Relaxed structures from a DFT study of TaAl3 (I4/mmm); D022 structure, in tension along [001]

They can include metastable forms, forms that only their symmetry keeps from distorting, and reference structures, such as a clean host or a free molecule. Many lattices were held, and may come from another functional.

The crystal (TaAl3), relaxed in r2SCAN with its tensile strain held at 1% and its other strains free:
{"group": "I4/mmm", "cell": {"a": 3.827, "c": 8.581}, "sites": [["Al", "2b", 0, 0, 0.5], ["Al", "4d", 0, 0.5, 0.25], ["Ta", "2a", 0, 0, 0]]}

The crystal (TaAl3), relaxed in r2SCAN with its tensile strain held at 2.5% and its other strains free:
{"group": "I4/mmm", "cell": {"a": 3.819, "c": 8.708}, "sites": [["Al", "2b", 0, 0, 0.5], ["Al", "4d", 0, 0.5, 0.25], ["Ta", "2a", 0, 0, 0]]}

The crystal (TaAl3), relaxed in r2SCAN with its tensile strain held at 5% and its other strains free:
{"group": "I4/mmm", "cell": {"a": 3.808, "c": 8.921}, "sites": [["Al", "2b", 0, 0, 0.5], ["Al", "4d", 0, 0.5, 0.25], ["Ta", "2a", 0, 0, 0]]}

The crystal (TaAl3), relaxed in r2SCAN with its tensile strain held at 7.5% and its other strains free:
{"group": "I4/mmm", "cell": {"a": 3.799, "c": 9.133}, "sites": [["Al", "2b", 0, 0, 0.5], ["Al", "4d", 0, 0.5, 0.25], ["Ta", "2a", 0, 0, 0]]}

The crystal (TaAl3), relaxed in r2SCAN with its tensile strain held at 10% and its other strains free:
{"group": "I4/mmm", "cell": {"a": 3.792, "c": 9.345}, "sites": [["Al", "2b", 0, 0, 0.5], ["Al", "4d", 0, 0.5, 0.25], ["Ta", "2a", 0, 0, 0]]}

The crystal (TaAl3), relaxed in r2SCAN with its tensile strain held at 12.5% and its other strains free:
{"group": "I4/mmm", "cell": {"a": 3.787, "c": 9.558}, "sites": [["Al", "2b", 0, 0, 0.5], ["Al", "4d", 0, 0.5, 0.25], ["Ta", "2a", 0, 0, 0]]}

The crystal (TaAl3), relaxed in r2SCAN with its tensile strain held at 15% and its other strains free:
{"group": "I4/mmm", "cell": {"a": 3.782, "c": 9.77}, "sites": [["Al", "2b", 0, 0, 0.5], ["Al", "4d", 0, 0.5, 0.25], ["Ta", "2a", 0, 0, 0]]}

The crystal (TaAl3), relaxed in r2SCAN with its tensile strain held at 17.5% and its other strains free:
{"group": "I4/mmm", "cell": {"a": 3.777, "c": 9.983}, "sites": [["Al", "2b", 0, 0, 0.5], ["Al", "4d", 0, 0.5, 0.25], ["Ta", "2a", 0, 0, 0]]}

The crystal (TaAl3), relaxed in r2SCAN with its tensile strain held at 20% and its other strains free:
{"group": "I4/mmm", "cell": {"a": 3.772, "c": 10.195}, "sites": [["Al", "2b", 0, 0, 0.5], ["Al", "4d", 0, 0.5, 0.25], ["Ta", "2a", 0, 0, 0]]}

The crystal (TaAl3), relaxed in r2SCAN with its tensile strain held at 22.5% and its other strains free:
{"group": "I4/mmm", "cell": {"a": 3.767, "c": 10.407}, "sites": [["Al", "2b", 0, 0, 0.5], ["Al", "4d", 0, 0.5, 0.25], ["Ta", "2a", 0, 0, 0]]}

The crystal (TaAl3), relaxed in r2SCAN with its tensile strain held at 27.5% and its other strains free:
{"group": "I4/mmm", "cell": {"a": 3.76, "c": 10.832}, "sites": [["Al", "2b", 0, 0, 0.5], ["Al", "4d", 0, 0.5, 0.25], ["Ta", "2a", 0, 0, 0]]}

The crystal (TaAl3), relaxed in r2SCAN with its tensile strain held at 30% and its other strains free:
{"group": "I4/mmm", "cell": {"a": 3.757, "c": 11.044}, "sites": [["Al", "2b", 0, 0, 0.5], ["Al", "4d", 0, 0.5, 0.25], ["Ta", "2a", 0, 0, 0]]}

The crystal (TaAl3), relaxed in r2SCAN with its tensile strain held at 25% and its other strains free:
{"group": "I4/mmm", "cell": {"a": 3.764, "c": 10.62}, "sites": [["Al", "2b", 0, 0, 0.5], ["Al", "4d", 0, 0.5, 0.25], ["Ta", "2a", 0, 0, 0]]}

The crystal (TaAl3), relaxed in PBEsol with its tensile strain held at 1% and its other strains free:
{"group": "I4/mmm", "cell": {"a": 3.824, "c": 8.588}, "sites": [["Al", "2b", 0, 0, 0.5], ["Al", "4d", 0, 0.5, 0.25], ["Ta", "2a", 0, 0, 0]]}

The crystal (TaAl3), relaxed in PBEsol with its tensile strain held at 2.5% and its other strains free:
{"group": "I4/mmm", "cell": {"a": 3.816, "c": 8.716}, "sites": [["Al", "2b", 0, 0, 0.5], ["Al", "4d", 0, 0.5, 0.25], ["Ta", "2a", 0, 0, 0]]}

The crystal (TaAl3), relaxed in PBEsol with its tensile strain held at 5% and its other strains free:
{"group": "I4/mmm", "cell": {"a": 3.806, "c": 8.928}, "sites": [["Al", "2b", 0, 0, 0.5], ["Al", "4d", 0, 0.5, 0.25], ["Ta", "2a", 0, 0, 0]]}

The crystal (TaAl3), relaxed in PBEsol with its tensile strain held at 7.5% and its other strains free:
{"group": "I4/mmm", "cell": {"a": 3.797, "c": 9.141}, "sites": [["Al", "2b", 0, 0, 0.5], ["Al", "4d", 0, 0.5, 0.25], ["Ta", "2a", 0, 0, 0]]}

The crystal (TaAl3), relaxed in PBEsol with its tensile strain held at 10% and its other strains free:
{"group": "I4/mmm", "cell": {"a": 3.79, "c": 9.353}, "sites": [["Al", "2b", 0, 0, 0.5], ["Al", "4d", 0, 0.5, 0.25], ["Ta", "2a", 0, 0, 0]]}

The crystal (TaAl3), relaxed in PBEsol with its tensile strain held at 12.5% and its other strains free:
{"group": "I4/mmm", "cell": {"a": 3.784, "c": 9.566}, "sites": [["Al", "2b", 0, 0, 0.5], ["Al", "4d", 0, 0.5, 0.25], ["Ta", "2a", 0, 0, 0]]}

The crystal (TaAl3), relaxed in PBEsol with its tensile strain held at 15% and its other strains free:
{"group": "I4/mmm", "cell": {"a": 3.779, "c": 9.779}, "sites": [["Al", "2b", 0, 0, 0.5], ["Al", "4d", 0, 0.5, 0.25], ["Ta", "2a", 0, 0, 0]]}

The crystal (TaAl3), relaxed in PBEsol with its tensile strain held at 17.5% and its other strains free:
{"group": "I4/mmm", "cell": {"a": 3.773, "c": 9.991}, "sites": [["Al", "2b", 0, 0, 0.5], ["Al", "4d", 0, 0.5, 0.25], ["Ta", "2a", 0, 0, 0]]}

The crystal (TaAl3), relaxed in PBEsol with its tensile strain held at 20% and its other strains free:
{"group": "I4/mmm", "cell": {"a": 3.769, "c": 10.204}, "sites": [["Al", "2b", 0, 0, 0.5], ["Al", "4d", 0, 0.5, 0.25], ["Ta", "2a", 0, 0, 0]]}

The crystal (TaAl3), relaxed in PBEsol with its tensile strain held at 22.5% and its other strains free:
{"group": "I4/mmm", "cell": {"a": 3.765, "c": 10.416}, "sites": [["Al", "2b", 0, 0, 0.5], ["Al", "4d", 0, 0.5, 0.25], ["Ta", "2a", 0, 0, 0]]}

The crystal (TaAl3), relaxed in PBEsol with its tensile strain held at 27.5% and its other strains free:
{"group": "I4/mmm", "cell": {"a": 3.757, "c": 10.841}, "sites": [["Al", "2b", 0, 0, 0.5], ["Al", "4d", 0, 0.5, 0.25], ["Ta", "2a", 0, 0, 0]]}

The crystal (TaAl3), relaxed in PBEsol with its tensile strain held at 30% and its other strains free:
{"group": "I4/mmm", "cell": {"a": 3.754, "c": 11.054}, "sites": [["Al", "2b", 0, 0, 0.5], ["Al", "4d", 0, 0.5, 0.25], ["Ta", "2a", 0, 0, 0]]}

The crystal (TaAl3), relaxed in PBEsol with its tensile strain held at 25% and its other strains free:
{"group": "I4/mmm", "cell": {"a": 3.761, "c": 10.629}, "sites": [["Al", "2b", 0, 0, 0.5], ["Al", "4d", 0, 0.5, 0.25], ["Ta", "2a", 0, 0, 0]]}

The crystal (TaAl3), relaxed in RPBE with its tensile strain held at 1% and its other strains free:
{"group": "I4/mmm", "cell": {"a": 3.875, "c": 8.696}, "sites": [["Al", "2b", 0, 0, 0.5], ["Al", "4d", 0, 0.5, 0.25], ["Ta", "2a", 0, 0, 0]]}

The crystal (TaAl3), relaxed in RPBE with its tensile strain held at 2.5% and its other strains free:
{"group": "I4/mmm", "cell": {"a": 3.867, "c": 8.825}, "sites": [["Al", "2b", 0, 0, 0.5], ["Al", "4d", 0, 0.5, 0.25], ["Ta", "2a", 0, 0, 0]]}

The crystal (TaAl3), relaxed in RPBE with its tensile strain held at 5% and its other strains free:
{"group": "I4/mmm", "cell": {"a": 3.856, "c": 9.04}, "sites": [["Al", "2b", 0, 0, 0.5], ["Al", "4d", 0, 0.5, 0.25], ["Ta", "2a", 0, 0, 0]]}

The crystal (TaAl3), relaxed in RPBE with its tensile strain held at 7.5% and its other strains free:
{"group": "I4/mmm", "cell": {"a": 3.848, "c": 9.256}, "sites": [["Al", "2b", 0, 0, 0.5], ["Al", "4d", 0, 0.5, 0.25], ["Ta", "2a", 0, 0, 0]]}

The crystal (TaAl3), relaxed in RPBE with its tensile strain held at 10% and its other strains free:
{"group": "I4/mmm", "cell": {"a": 3.841, "c": 9.471}, "sites": [["Al", "2b", 0, 0, 0.5], ["Al", "4d", 0, 0.5, 0.25], ["Ta", "2a", 0, 0, 0]]}

The crystal (TaAl3), relaxed in RPBE with its tensile strain held at 12.5% and its other strains free:
{"group": "I4/mmm", "cell": {"a": 3.835, "c": 9.686}, "sites": [["Al", "2b", 0, 0, 0.5], ["Al", "4d", 0, 0.5, 0.25], ["Ta", "2a", 0, 0, 0]]}

The crystal (TaAl3), relaxed in RPBE with its tensile strain held at 15% and its other strains free:
{"group": "I4/mmm", "cell": {"a": 3.83, "c": 9.901}, "sites": [["Al", "2b", 0, 0, 0.5], ["Al", "4d", 0, 0.5, 0.25], ["Ta", "2a", 0, 0, 0]]}

The crystal (TaAl3), relaxed in RPBE with its tensile strain held at 17.5% and its other strains free:
{"group": "I4/mmm", "cell": {"a": 3.824, "c": 10.117}, "sites": [["Al", "2b", 0, 0, 0.5], ["Al", "4d", 0, 0.5, 0.25], ["Ta", "2a", 0, 0, 0]]}

The crystal (TaAl3), relaxed in RPBE with its tensile strain held at 20% and its other strains free:
{"group": "I4/mmm", "cell": {"a": 3.82, "c": 10.332}, "sites": [["Al", "2b", 0, 0, 0.5], ["Al", "4d", 0, 0.5, 0.25], ["Ta", "2a", 0, 0, 0]]}

The crystal (TaAl3), relaxed in RPBE with its tensile strain held at 22.5% and its other strains free:
{"group": "I4/mmm", "cell": {"a": 3.815, "c": 10.547}, "sites": [["Al", "2b", 0, 0, 0.5], ["Al", "4d", 0, 0.5, 0.25], ["Ta", "2a", 0, 0, 0]]}

The crystal (TaAl3), relaxed in RPBE with its tensile strain held at 27.5% and its other strains free:
{"group": "I4/mmm", "cell": {"a": 3.808, "c": 10.978}, "sites": [["Al", "2b", 0, 0, 0.5], ["Al", "4d", 0, 0.5, 0.25], ["Ta", "2a", 0, 0, 0]]}

The crystal (TaAl3), relaxed in RPBE with its tensile strain held at 30% and its other strains free:
{"group": "I4/mmm", "cell": {"a": 3.804, "c": 11.193}, "sites": [["Al", "2b", 0, 0, 0.5], ["Al", "4d", 0, 0.5, 0.25], ["Ta", "2a", 0, 0, 0]]}

The crystal (TaAl3), relaxed in RPBE with its tensile strain held at 25% and its other strains free:
{"group": "I4/mmm", "cell": {"a": 3.812, "c": 10.762}, "sites": [["Al", "2b", 0, 0, 0.5], ["Al", "4d", 0, 0.5, 0.25], ["Ta", "2a", 0, 0, 0]]}
